Relaxed crystal structures

Ga2SiTe (I-42d), relaxed in r2SCAN+rVV10:
{"group": "I-42d", "cell": {"a": 5.882, "c": 11.786}, "sites": [["Ga", "8d", 0.2003, 0.25, 0.125], ["Si", "4a", 0, 0, 0], ["Te", "4b", 0, 0, 0.5]]}

Th2SbTe (Fm-3m), relaxed in r2SCAN+rVV10:
{"group": "Fm-3m", "cell": {"a": 7.69}, "sites": [["Th", "8c", 0.25, 0.25, 0.25], ["Sb", "4a", 0, 0, 0], ["Te", "4b", 0.5, 0.5, 0.5]]}

Th2GeTe (R-3m), relaxed in r2SCAN+rVV10:
{"group": "R-3m", "cell": {"a": 4.347, "c": 21.933}, "sites": [["Th", "6c", 0, 0, 0.262], ["Ge", "3a", 0, 0, 0], ["Te", "3b", 0, 0, 0.5]]}

Pa2GeTe (R-3m), relaxed in r2SCAN+rVV10:
{"group": "R-3m", "cell": {"a": 4.193, "c": 20.891}, "sites": [["Pa", "6c", 0, 0, 0.2594], ["Ge", "3a", 0, 0, 0], ["Te", "3b", 0, 0, 0.5]]}

Th2OsTe (R-3m), relaxed in r2SCAN+rVV10:
{"group": "R-3m", "cell": {"a": 4.173, "c": 22.958}, "sites": [["Th", "6c", 0, 0, 0.2672], ["Os", "3a", 0, 0, 0], ["Te", "3b", 0, 0, 0.5]]}

Th2BTe (R-3m), relaxed in r2SCAN+rVV10:
{"group": "R-3m", "cell": {"a": 4.072, "c": 22.246}, "sites": [["Th", "6c", 0, 0, 0.2685], ["B", "3a", 0, 0, 0], ["Te", "3b", 0, 0, 0.5]]}

Th2PTe (R-3m), relaxed in r2SCAN+rVV10:
{"group": "R-3m", "cell": {"a": 4.199, "c": 22.108}, "sites": [["Th", "6c", 0, 0, 0.2644], ["P", "3a", 0, 0, 0], ["Te", "3b", 0, 0, 0.5]]}

Th2IrTe (P63/mmc), relaxed in r2SCAN+rVV10:
{"group": "P6_3/mmc", "cell": {"a": 4.181, "c": 15.433}, "sites": [["Th", "4f", "1/3", "2/3", 0.6003], ["Ir", "2a", 0, 0, 0], ["Te", "2c", "1/3", "2/3", 0.25]]}

Th2TeS (P63/mmc), relaxed in r2SCAN+rVV10:
{"group": "P6_3/mmc", "cell": {"a": 4.16, "c": 14.594}, "sites": [["Th", "4f", "1/3", "2/3", 0.6014], ["S", "2a", 0, 0, 0], ["Te", "2c", "1/3", "2/3", 0.25]]}

Th2ReTe (R-3m), relaxed in r2SCAN+rVV10:
{"group": "R-3m", "cell": {"a": 4.222, "c": 22.57}, "sites": [["Th", "6c", 0, 0, 0.2671], ["Re", "3a", 0, 0, 0], ["Te", "3b", 0, 0, 0.5]]}

Pa2SbTe (P63/mmc), relaxed in r2SCAN+rVV10:
{"group": "P6_3/mmc", "cell": {"a": 4.039, "c": 16.511}, "sites": [["Pa", "4f", "1/3", "2/3", 0.6217], ["Sb", "2a", 0, 0, 0], ["Te", "2c", "1/3", "2/3", 0.25]]}

Th2OsTe (P63/mmc), relaxed in r2SCAN+rVV10:
{"group": "P6_3/mmc", "cell": {"a": 4.169, "c": 15.385}, "sites": [["Th", "4f", "1/3", "2/3", 0.5988], ["Os", "2a", 0, 0, 0], ["Te", "2c", "1/3", "2/3", 0.25]]}
